Relaxed structures from a DFT study of the C11b MoSi2(110) / 11 atomic planes of Ta-terminated rock-salt TaN(111) / C11b MoSi2(110) junction

They can include metastable forms and reference structures, such as a clean host or a free molecule. Learned potentials proposed many of the starting structures, and made any amorphous part.

The stack (30 Mo, 35 N, 60 Si and 42 Ta atoms), relaxed in r2SCAN under constraints:
167
Lattice="7.9539 0 0 -3.977 6.9025 0 0 0 50" pbc="T T F"
Si 1.305 0 6.5
Mo 3.977 0 6.5
Si 6.649 0 6.5
Mo 0 2.301 6.5
Si 2.672 2.301 6.5
Si 5.282 2.301 6.5
Si -1.305 4.602 6.5
Si 1.305 4.602 6.5
Mo 3.977 4.602 6.5
Mo 0 0 8.752
Si 2.672 0 8.752
Si 5.282 0 8.752
Si -1.305 2.301 8.752
Si 1.305 2.301 8.752
Mo 3.977 2.301 8.752
Mo 0 4.602 8.752
Si 2.672 4.602 8.752
Si 5.282 4.602 8.752
Si 1.309 0.007 11.014
Mo 3.976 0 11
Si 6.647 0.005 11.006
Mo -0.001 2.304 11.001
Si 2.676 2.294 11.01
Si 5.283 2.297 11.009
Si -1.319 4.603 10.981
Si 1.302 4.6 10.987
Mo 3.984 4.597 10.996
Mo -0.028 4.595 13.222
Si 2.706 4.62 13.18
Mo 0.005 0.015 13.254
Si 2.652 0 13.277
Si 5.277 0.013 13.261
Si 1.321 2.294 13.251
Mo 3.977 2.292 13.287
Si 6.634 2.284 13.279
Si 5.305 4.594 13.278
Si 1.358 4.617 15.196
Mo 3.954 4.669 15.441
Mo 0.059 2.274 15.473
Mo -0.043 6.844 15.498
Si 2.723 2.46 15.56
Si -1.261 4.446 15.559
Si -2.686 6.891 15.574
Si 2.569 6.893 15.554
Si 5.287 2.304 15.686
Ta 1.341 4.614 17.668
Ta 1.864 1.577 17.783
Ta -1.54 5.649 17.808
Ta 4.851 0.68 17.922
Ta -0.951 2.72 17.931
Ta 4.185 3.591 17.901
Ta 3.686 6.636 17.851
N 3.53 1.957 19.106
N 0.866 3.05 19.142
N 2.982 4.979 19.075
N 0.223 5.89 19.083
N 6.526 0.993 19.286
N -2.007 4.001 19.296
N -2.564 6.886 19.304
Ta 0.3 1.412 20.414
Ta 3.261 0.386 20.54
Ta 5.219 2.271 20.538
Ta 2.618 3.38 20.54
Ta 4.656 5.144 20.516
Ta -0.18 4.386 20.591
Ta 1.845 6.176 20.567
N 1.946 1.655 21.733
N -0.895 2.629 21.715
N -1.54 5.629 21.678
N 3.695 6.663 21.701
N 4.952 0.643 22.016
N 4.326 3.538 22.023
N 1.504 4.535 22.045
Ta -1.798 3.988 23.144
Ta 3.299 5.042 23.138
Ta 1.446 0.017 23.178
Ta 6.744 1.013 23.219
Ta 3.57 1.82 23.172
Ta 0.779 2.834 23.241
Ta 0.177 5.841 23.166
N 5.368 2.292 24.293
N 2.612 3.33 24.398
N 1.971 6.217 24.388
N 4.894 5.219 24.525
N 3.199 0.206 24.652
N -0.136 4.221 24.66
N 0.444 1.244 24.756
Ta 5.034 0.702 25.807
Ta -0.932 2.523 25.83
Ta 2.241 1.715 25.878
Ta 4.366 3.518 25.871
Ta 1.657 4.598 25.883
Ta -1.464 5.395 25.91
Ta 3.632 6.451 25.905
N 0.86 2.893 27.032
N 0.33 5.904 27.005
N -2.491 6.899 27.024
N 6.706 0.908 27.335
N 3.868 1.88 27.317
N -1.86 3.776 27.348
N 3.376 4.809 27.37
Ta 3.192 0.156 28.509
Ta 0.593 1.265 28.51
Ta 2.552 3.15 28.508
Ta -0.009 4.262 28.481
Ta -2.821 5.295 28.533
Ta 2.016 6.052 28.457
Ta 5.514 2.126 28.637
N 4.399 3.553 29.746
N -0.712 2.543 29.764
N 3.842 6.437 29.753
N 4.946 0.486 29.904
N 2.282 1.58 29.943
N 1.613 4.548 29.966
N -1.146 5.459 29.973
Ta 6.763 0.816 31.118
Ta 0.961 2.856 31.127
Ta -2.349 6.847 31.148
Ta -1.851 3.802 31.199
Ta 3.375 4.789 31.24
Ta 3.948 1.959 31.266
Ta 0.495 5.825 31.381
Si 0.527 1.232 33.363
Si 3.091 1.077 33.489
Si -0.733 3.546 33.495
Si 4.522 3.547 33.475
Si 3.098 5.993 33.49
Mo 5.754 1.262 33.576
Mo 1.879 3.595 33.551
Mo -2.118 5.77 33.608
Si 0.478 5.822 33.852
Mo 1.836 1.244 35.762
Si 4.492 1.242 35.798
Si 7.133 1.252 35.77
Si 0.536 3.523 35.788
Si 3.161 3.537 35.772
Mo 5.808 3.522 35.795
Mo 1.865 5.844 35.827
Si 4.485 5.845 35.771
Si -0.87 5.818 35.869
Si 0.53 1.239 38.04
Si 3.137 1.242 38.039
Mo 5.814 1.232 38.048
Si -0.834 3.531 38.043
Mo 1.837 3.536 38.049
Si 4.504 3.53 38.035
Mo -2.148 5.842 38.053
Si 0.534 5.839 38.062
Si 3.155 5.836 38.068
Mo 1.836 1.236 40.297
Si 4.508 1.236 40.297
Si 7.118 1.236 40.297
Si 0.531 3.537 40.297
Si 3.141 3.537 40.297
Mo 5.813 3.537 40.297
Si -0.836 5.837 40.297
Mo 1.836 5.837 40.297
Si 4.508 5.837 40.297
Si 0.531 1.236 42.549
Si 3.141 1.236 42.549
Mo 5.813 1.236 42.549
Si -0.836 3.537 42.549
Mo 1.836 3.537 42.549
Si 4.508 3.537 42.549
Mo -2.141 5.837 42.549
Si 0.531 5.837 42.549
Si 3.141 5.837 42.549

The stack (30 Mo, 35 N, 60 Si and 42 Ta atoms), relaxed in r2SCAN under constraints:
167
Lattice="7.9539 0 0 -3.977 6.9025 0 0 0 50" pbc="T T F"
Mo 1.201 0.889 6.5
Si 3.873 0.889 6.5
Si 6.483 0.889 6.5
Si -0.104 3.19 6.5
Si 2.506 3.19 6.5
Mo 5.178 3.19 6.5
Si -1.471 5.491 6.5
Mo 1.201 5.491 6.5
Si 3.873 5.491 6.5
Si -0.104 0.889 8.752
Si 2.506 0.889 8.752
Mo 5.178 0.889 8.752
Si -1.471 3.19 8.752
Mo 1.201 3.19 8.752
Si 3.873 3.19 8.752
Mo -2.776 5.491 8.752
Si -0.104 5.491 8.752
Si 2.506 5.491 8.752
Mo 1.207 0.886 10.997
Si 3.858 0.89 10.982
Si 6.479 0.887 10.989
Si -0.106 3.195 11.007
Si 2.509 3.195 11.012
Mo 5.175 3.19 10.999
Si -1.47 5.488 11.009
Mo 1.199 5.493 11
Si 3.875 5.484 11.01
Si -0.075 0.906 13.182
Mo 5.15 0.88 13.219
Si 2.527 0.881 13.284
Si -1.479 3.201 13.259
Mo 1.208 3.203 13.261
Si 3.852 3.191 13.27
Mo -2.778 5.485 13.281
Si -0.118 5.477 13.28
Si 2.522 5.484 13.254
Si 6.529 0.897 15.208
Mo 1.168 0.955 15.457
Mo 5.138 3.129 15.482
Si -0.205 3.21 15.535
Mo 1.257 5.463 15.474
Si 3.922 0.732 15.573
Si 2.478 3.185 15.595
Si 3.916 5.645 15.56
Si -1.473 5.493 15.683
Ta 6.481 0.928 17.682
Ta 3.621 1.961 17.795
Ta 3.053 4.797 17.805
Ta 0.847 2.908 17.858
Ta -1.939 3.811 17.883
Ta -2.643 6.79 17.889
Ta 0.21 5.882 17.959
N 4.802 5.112 19.09
N 2.006 6.255 19.069
N 3.086 0.332 19.16
N 0.207 1.183 19.182
N 5.295 2.176 19.224
N 2.482 3.167 19.298
N -0.296 4.234 19.289
Ta -0.892 2.504 20.381
Ta 4.135 3.695 20.537
Ta 1.423 4.673 20.547
Ta 3.64 6.363 20.538
Ta 4.782 0.425 20.572
Ta 1.936 1.368 20.599
Ta -1.539 5.615 20.557
N 3.691 1.944 21.668
N 0.796 2.887 21.675
N -2.016 3.806 21.739
N 6.526 0.958 21.762
N 2.999 4.766 22.043
N 0.077 5.665 21.966
N -2.753 6.683 22.068
Ta 1.834 6.247 23.043
Ta 3.017 0.323 23.095
Ta 0.198 1.308 23.212
Ta 5.286 2.217 23.195
Ta 2.423 2.967 23.18
Ta -0.401 3.945 23.213
Ta 4.75 4.912 23.275
N -1.443 5.497 24.338
N 1.385 4.502 24.351
N 3.578 6.418 24.364
N 4.7 0.45 24.517
N 1.846 1.385 24.669
N -1.088 2.306 24.695
N 4.039 3.301 24.683
Ta 0.673 2.892 25.758
Ta -2.129 3.858 25.82
Ta 0.137 5.587 25.838
Ta -2.727 6.495 25.822
Ta 6.384 0.578 25.938
Ta 3.001 4.836 25.853
Ta 3.589 1.556 25.99
N 0.223 1.12 26.965
N 2.425 3.038 26.989
N 5.346 2.139 27.067
N -0.514 3.998 27.294
N -1.103 6.844 27.272
N 4.629 4.916 27.358
N 1.732 5.859 27.365
Ta 3.488 6.435 28.434
Ta 4.619 0.475 28.46
Ta 1.784 1.441 28.495
Ta -0.992 2.188 28.476
Ta 4.001 3.13 28.486
Ta 1.289 4.108 28.496
Ta -1.638 5.297 28.655
N 5.719 3.567 29.746
N 2.942 4.636 29.735
N 0.129 5.627 29.809
N 6.315 0.568 29.873
N 0.621 2.69 29.944
N -2.737 6.62 29.851
N 3.418 1.548 29.963
Ta 0.113 1.013 31.144
Ta 5.213 1.92 31.075
Ta -0.591 3.991 31.149
Ta 2.37 3.006 31.228
Ta 4.577 4.895 31.176
Ta 1.802 5.842 31.238
Ta -1.057 6.875 31.35
Si -1.057 2.31 33.351
Si 2.945 4.618 33.438
Si 5.479 0.168 33.46
Si 1.508 2.157 33.473
Si -2.326 4.592 33.499
Mo 4.167 2.339 33.559
Mo 0.285 4.673 33.551
Mo -3.698 6.847 33.575
Si 2.872 0.003 33.826
Si 6.874 0.019 35.749
Mo 4.25 0.02 35.814
Mo 0.248 2.318 35.752
Si 2.902 2.319 35.779
Si 5.542 2.325 35.754
Si -1.051 4.602 35.774
Si 1.572 4.611 35.763
Mo 4.216 4.6 35.772
Si -2.455 6.896 35.851
Mo 0.241 0.014 38.036
Si 2.923 0.013 38.044
Si -1.06 2.314 38.024
Si 1.549 2.318 38.023
Mo 4.226 2.309 38.033
Si -2.424 4.607 38.026
Mo 0.249 4.612 38.035
Si 2.916 4.607 38.021
Si 5.543 0.01 38.051
Si 1.553 0.011 40.281
Mo 4.225 0.011 40.281
Si 6.896 0.011 40.281
Mo 0.248 2.311 40.281
Si 2.92 2.311 40.281
Si 5.53 2.311 40.281
Si -1.057 4.612 40.281
Si 1.553 4.612 40.281
Mo 4.225 4.612 40.281
Mo 0.248 0.011 42.533
Si 2.92 0.011 42.533
Si 5.53 0.011 42.533
Si -1.057 2.311 42.533
Si 1.553 2.311 42.533
Mo 4.225 2.311 42.533
Si -2.424 4.612 42.533
Mo 0.248 4.612 42.533
Si 2.92 4.612 42.533

The stack (30 Mo, 35 N, 60 Si and 42 Ta atoms), relaxed in r2SCAN under constraints:
167
Lattice="7.9539 0 0 -3.977 6.9025 0 0 0 50" pbc="T T F"
Si 1.305 0 6.5
Mo 3.977 0 6.5
Si 6.649 0 6.5
Mo 0 2.301 6.5
Si 2.672 2.301 6.5
Si 5.282 2.301 6.5
Si -1.305 4.602 6.5
Si 1.305 4.602 6.5
Mo 3.977 4.602 6.5
Mo 0 0 8.752
Si 2.672 0 8.752
Si 5.282 0 8.752
Si -1.305 2.301 8.752
Si 1.305 2.301 8.752
Mo 3.977 2.301 8.752
Mo 0 4.602 8.752
Si 2.672 4.602 8.752
Si 5.282 4.602 8.752
Si 6.636 0.001 10.986
Mo -0.002 2.299 10.999
Si 2.672 2.307 11.007
Si 5.286 2.307 11.014
Si -1.302 4.596 11.013
Si 1.307 4.599 11.012
Mo 3.976 4.605 10.998
Si -2.675 6.9 10.988
Mo 0.008 6.9 10.993
Si 2.703 0.013 13.183
Mo 3.984 2.311 13.248
Mo 3.952 6.889 13.224
Si -1.327 2.304 13.282
Si 1.298 2.312 13.258
Mo 0.002 4.603 13.276
Si 2.657 4.583 13.283
Si 5.304 4.596 13.256
Si 1.324 6.901 13.28
Si 1.36 0.027 15.218
Mo 3.96 0.071 15.461
Mo -0.037 2.253 15.484
Si 2.573 2.315 15.532
Mo 4.022 4.566 15.468
Si 2.717 6.757 15.547
Si 5.273 2.314 15.603
Si -1.272 4.753 15.561
Si 1.303 4.606 15.677
Ta -2.663 6.846 17.694
Ta 6.352 1.008 17.8
Ta -2.081 3.927 17.837
Ta 3.617 2.097 17.858
Ta 0.823 3.014 17.887
Ta 2.999 5.011 17.919
Ta 0.164 5.869 17.889
N 1.849 1.562 19.044
N 4.661 0.644 19.139
N -0.914 2.614 19.095
N 3.608 6.686 19.151
N 4.182 3.712 19.302
N 1.36 4.682 19.345
N -1.507 5.617 19.264
Ta 3.01 0.525 20.548
Ta 5.382 2.215 20.53
Ta 2.432 3.175 20.525
Ta -0.337 4.143 20.532
Ta 4.72 5.466 20.538
Ta 0.221 1.413 20.57
Ta 1.92 6.457 20.592
N 0.135 5.911 21.648
N -2.116 4.026 21.743
N 3.007 4.924 21.704
N 1.358 0.034 21.925
N 3.764 2.158 21.946
N 0.819 3.086 22.002
N 6.581 1.172 22.065
Ta 4.795 0.615 23.09
Ta 2 1.686 23.052
Ta 4.239 3.891 23.221
Ta 1.374 4.874 23.176
Ta -1.407 5.584 23.212
Ta 3.618 6.531 23.212
Ta -0.918 2.922 23.287
N 5.273 2.336 24.338
N 0.255 1.416 24.368
N 2.451 3.36 24.373
N 3.095 0.482 24.481
N -0.195 4.534 24.718
N -3.028 5.539 24.672
N 1.996 6.449 24.664
Ta 6.549 1.341 25.835
Ta 3.692 2.212 25.85
Ta -1.997 3.985 25.817
Ta 3.172 4.936 25.757
Ta 1.434 0.356 25.925
Ta 0.832 2.998 25.865
Ta 0.252 6.294 25.981
N 1.416 4.801 26.995
N 3.616 6.715 26.961
N -1.507 5.703 27.061
N 4.941 1.002 27.303
N 4.347 3.832 27.291
N 2.098 1.983 27.376
N -0.801 2.925 27.362
Ta 0.343 1.402 28.429
Ta 3.186 0.461 28.466
Ta 2.554 3.736 28.509
Ta -0.167 4.713 28.486
Ta -3.129 5.647 28.473
Ta 2.051 6.394 28.501
Ta 5.472 2.562 28.682
N 0.892 3.204 29.734
N 3.702 2.211 29.816
N -1.879 4.289 29.761
N 1.491 0.368 29.876
N 6.573 1.223 29.851
N 3.213 5.158 29.956
N 0.412 6.295 29.966
Ta -1.381 5.924 31.088
Ta 2.033 2 31.24
Ta -0.742 2.948 31.178
Ta 4.423 3.851 31.152
Ta 1.461 4.837 31.234
Ta 3.718 6.831 31.153
Ta 4.891 0.967 31.354
Si 0.89 3.226 33.443
Si -3.064 5.531 33.357
Si 2.333 0.776 33.467
Si -1.793 3.254 33.503
Si 2.327 5.689 33.476
Mo -0.421 0.998 33.581
Mo 3.551 3.17 33.556
Mo -0.332 5.505 33.564
Si 4.94 0.94 33.83
Si 0.938 0.923 35.755
Mo 3.561 0.921 35.819
Mo -0.381 3.245 35.777
Si 2.262 3.233 35.768
Si 4.886 3.243 35.779
Si -1.708 5.519 35.76
Si 0.933 5.526 35.785
Mo 3.586 5.527 35.756
Si 6.289 0.948 35.857
Mo -0.383 0.929 38.041
Si 4.888 0.929 38.049
Si -1.696 3.237 38.031
Si 0.918 3.238 38.026
Mo 3.585 3.233 38.04
Si -3.06 5.53 38.029
Mo -0.391 5.535 38.038
Si 2.285 5.527 38.029
Si 2.268 0.932 38.056
Si 0.914 0.931 40.287
Mo 3.586 0.931 40.287
Si 6.258 0.931 40.287
Mo -0.391 3.232 40.287
Si 2.281 3.232 40.287
Si 4.891 3.232 40.287
Si -1.696 5.533 40.287
Si 0.914 5.533 40.287
Mo 3.586 5.533 40.287
Mo -0.391 0.931 42.538
Si 2.281 0.931 42.538
Si 4.891 0.931 42.538
Si -1.696 3.232 42.538
Si 0.914 3.232 42.538
Mo 3.586 3.232 42.538
Si -3.063 5.533 42.538
Mo -0.391 5.533 42.538
Si 2.281 5.533 42.538

One of the parted halves (15 Mo, 35 N, 30 Si and 42 Ta atoms), relaxed in r2SCAN with the first 18 atoms held:
122
Lattice="7.9539 0 0 -3.977 6.9025 0 0 0 50" pbc="T T F"
Si 1.305 0 6.5
Mo 3.977 0 6.5
Si 6.649 0 6.5
Mo 0 2.301 6.5
Si 2.672 2.301 6.5
Si 5.282 2.301 6.5
Si -1.305 4.602 6.5
Si 1.305 4.602 6.5
Mo 3.977 4.602 6.5
Mo 0 0 8.752
Si 2.672 0 8.752
Si 5.282 0 8.752
Si -1.305 2.301 8.752
Si 1.305 2.301 8.752
Mo 3.977 2.301 8.752
Mo 0 4.602 8.752
Si 2.672 4.602 8.752
Si 5.282 4.602 8.752
Si 6.636 -0.001 10.986
Mo -0.001 2.298 11
Si 2.672 2.305 11.007
Si 5.286 2.305 11.014
Si -1.301 4.595 11.013
Si 1.308 4.597 11.012
Mo 3.976 4.604 10.999
Si -2.674 6.898 10.987
Mo 0.008 6.899 10.993
Si 2.703 0.011 13.183
Mo 3.985 2.309 13.249
Mo 3.953 6.886 13.225
Si -1.327 2.302 13.282
Si 1.298 2.31 13.258
Mo 0.003 4.601 13.276
Si 2.658 4.58 13.284
Si 5.304 4.594 13.256
Si 1.324 6.899 13.28
Si 1.361 0.024 15.218
Mo 3.962 0.067 15.461
Mo -0.036 2.251 15.482
Si 2.574 2.312 15.533
Mo 4.023 4.562 15.469
Si 2.719 6.754 15.543
Si 5.272 2.311 15.604
Si -1.271 4.751 15.563
Si 1.303 4.6 15.68
Ta -2.668 6.846 17.694
Ta 6.349 1.004 17.793
Ta -2.086 3.925 17.839
Ta 3.613 2.092 17.861
Ta 0.82 3.006 17.891
Ta 2.993 5.009 17.919
Ta 0.161 5.866 17.89
N 4.66 0.64 19.142
N 1.849 1.556 19.054
N -0.923 2.604 19.083
N 3.607 6.68 19.15
N 4.179 3.707 19.301
N 1.361 4.68 19.348
N -1.514 5.619 19.265
Ta 5.385 2.213 20.529
Ta 2.434 3.172 20.526
Ta -0.346 4.142 20.516
Ta 4.714 5.454 20.545
Ta 3.014 0.521 20.557
Ta 0.206 1.413 20.565
Ta 1.924 6.453 20.597
N 0.134 5.902 21.647
N -2.109 4.023 21.743
N 3.004 4.922 21.712
N 1.344 0.035 21.912
N 3.766 2.169 21.944
N 0.812 3.09 21.988
N 6.575 1.176 22.07
Ta 1.996 1.687 23.037
Ta 4.781 0.624 23.086
Ta 4.246 3.892 23.218
Ta 1.369 4.872 23.174
Ta -1.413 5.599 23.21
Ta 3.613 6.535 23.218
Ta -0.911 2.924 23.29
N 5.272 2.337 24.335
N 0.256 1.423 24.372
N 2.453 3.36 24.356
N 3.093 0.485 24.485
N -0.199 4.553 24.716
N -3.035 5.562 24.67
N 1.982 6.465 24.654
Ta 3.15 4.956 25.737
Ta 6.536 1.357 25.84
Ta -2.008 4.005 25.786
Ta 1.436 0.371 25.924
Ta 3.681 2.215 25.852
Ta 0.839 3.02 25.858
Ta 0.273 6.298 26.005
N 1.429 4.789 27.033
N -1.504 5.714 27.038
N 3.615 6.721 26.961
N 4.933 1.061 27.326
N -0.839 2.953 27.349
N 4.317 3.868 27.276
N 2.093 2.042 27.375
Ta 3.165 0.494 28.424
Ta 0.33 1.446 28.401
Ta -0.192 4.732 28.485
Ta -3.105 5.688 28.461
Ta 2.048 6.436 28.453
Ta 2.578 3.748 28.593
Ta 5.427 2.655 28.714
N 0.833 3.219 29.718
N 6.606 1.277 29.799
N 3.66 2.219 29.775
N -1.898 4.375 29.803
N 1.504 0.372 29.868
N 3.25 5.388 29.934
N 0.362 6.352 29.887
Ta 2.052 2.053 31.126
Ta -0.774 2.995 31.09
Ta 4.333 3.976 31.067
Ta 1.48 4.979 31.062
Ta 7.759 0.09 31.212
Ta 4.905 1.05 31.157
Ta -1.382 5.955 31.152

One of the parted halves (15 Mo and 30 Si atoms), relaxed in r2SCAN with the first 18 atoms held:
45
Lattice="7.9539 0 0 -3.977 6.9025 0 0 0 50" pbc="T T F"
Si 0.914 0.931 40.287
Mo 3.586 0.931 40.287
Si 6.258 0.931 40.287
Mo -0.391 3.232 40.287
Si 2.281 3.232 40.287
Si 4.891 3.232 40.287
Si -1.696 5.533 40.287
Si 0.914 5.533 40.287
Mo 3.586 5.533 40.287
Mo -0.391 0.931 42.538
Si 2.281 0.931 42.538
Si 4.891 0.931 42.538
Si -1.696 3.232 42.538
Si 0.914 3.232 42.538
Mo 3.586 3.232 42.538
Si -3.063 5.533 42.538
Mo -0.391 5.533 42.538
Si 2.281 5.533 42.538
Si 2.302 0.933 33.545
Si 4.874 0.933 33.546
Si -1.675 3.234 33.546
Si 0.896 3.233 33.546
Si -3.08 5.535 33.546
Si 2.302 5.534 33.546
Mo -0.39 0.932 33.634
Mo 3.588 3.234 33.634
Mo -0.389 5.534 33.634
Si 0.912 0.932 35.763
Mo 3.587 0.932 35.811
Si 6.263 0.932 35.764
Mo -0.39 3.233 35.811
Si 2.286 3.233 35.763
Si 4.889 3.233 35.764
Si -1.691 5.534 35.763
Si 0.912 5.534 35.764
Mo 3.587 5.534 35.811
Mo -0.39 0.932 38.047
Si 2.273 0.932 38.034
Si 4.9 0.932 38.034
Si -1.704 3.233 38.034
Si 0.923 3.233 38.033
Mo 3.587 3.233 38.047
Si -3.054 5.534 38.034
Mo -0.39 5.534 38.047
Si 2.273 5.534 38.034
